Relaxed structures: Fm-3m NaF(100) on I4/mmm Ca4Bi2O(001)

2 cells of NaF(100) on 1 of Ca4Bi2O(001), with [010] along [010]; the film is strained by +3.9% and +3.9% in the plane and −1.2% along its normal. The learned potential PET-MAD placed the film on the substrate, for up to three pairs of terminations. DFT then relaxed up to 6 Å on each side of the interface, with the rest of the substrate held and the rest of the film rigid, and the same atoms of each slab alone.

The interface (6 Bi, 12 Ca, 16 F, 16 Na and 3 O atoms), relaxed in r2SCAN+rVV10:
53
Lattice="4.7218 0 0 0 4.7218 0 0 0 53.76" pbc="T T F"
Ca 4.719 0 6.718
Bi 2.355 2.361 6.861
Ca 0 2.36 9.244
Ca 2.358 4.721 9.243
O 4.721 4.72 9.179
Bi 2.361 2.361 11.562
Ca 0 0 11.934
Ca 2.361 2.361 14.791
Bi 0 0 15.163
Ca 2.361 0 17.479
Ca 0 2.361 17.479
O 2.361 2.361 17.479
Bi 0 0 19.795
Ca 2.361 2.361 20.167
Ca 0 0 23.025
Bi 2.361 2.361 23.396
Ca 4.721 2.359 25.729
Ca 2.36 4.72 25.729
O 4.721 4.72 25.775
Bi 2.359 2.358 28.089
Ca 4.719 4.718 28.36
F 4.716 4.713 30.716
Na 4.715 2.352 31.075
Na 2.355 4.711 31.075
F 2.353 2.35 31.399
F 4.714 2.35 33.429
F 2.353 4.71 33.429
Na 4.714 4.71 33.399
Na 2.353 2.349 33.51
F 2.352 2.349 35.739
Na 4.713 2.349 35.699
Na 2.352 4.71 35.699
F 4.713 4.71 35.691
Na 2.352 2.349 37.969
F 4.713 2.349 37.969
F 2.352 4.71 37.969
Na 4.713 4.71 37.969
F 2.352 2.349 40.215
Na 4.713 2.349 40.215
Na 2.352 4.71 40.215
F 4.713 4.71 40.215
Na 2.352 2.349 42.46
F 4.713 2.349 42.46
F 2.352 4.71 42.46
Na 4.713 4.71 42.46
F 2.356 2.352 44.722
Na 4.719 2.353 44.725
Na 2.358 4.714 44.725
F 4.717 4.713 44.722
Na 2.352 2.348 46.973
F 4.713 2.348 47.003
F 2.352 4.709 47.003
Na 4.712 4.709 46.973

The strained slab of Fm-3m NaF(100) alone (16 F and 16 Na atoms), relaxed in r2SCAN+rVV10:
32
Lattice="4.7218 0 0 0 4.7218 0 0 0 30.24" pbc="T T F"
F 2.346 2.346 7.2
Na 4.707 2.346 7.231
Na 2.345 4.706 7.231
F 4.707 4.707 7.2
Na 2.346 2.345 9.478
F 4.707 2.348 9.483
F 2.346 4.708 9.483
Na 4.705 4.709 9.479
F 2.348 2.348 11.744
Na 4.708 2.349 11.743
Na 2.348 4.707 11.743
F 4.708 4.709 11.743
Na 2.348 2.346 14.006
F 4.709 2.346 14.006
F 2.348 4.707 14.006
Na 4.709 4.707 14.006
F 2.348 2.346 16.251
Na 4.709 2.346 16.251
Na 2.348 4.707 16.251
F 4.709 4.707 16.251
Na 2.348 2.346 18.497
F 4.709 2.346 18.497
F 2.348 4.707 18.497
Na 4.709 4.707 18.497
F 2.353 2.349 20.759
Na 4.716 2.35 20.762
Na 2.355 4.711 20.762
F 4.713 4.71 20.759
Na 2.348 2.346 23.01
F 4.709 2.346 23.04
F 2.349 4.707 23.04
Na 4.709 4.707 23.01
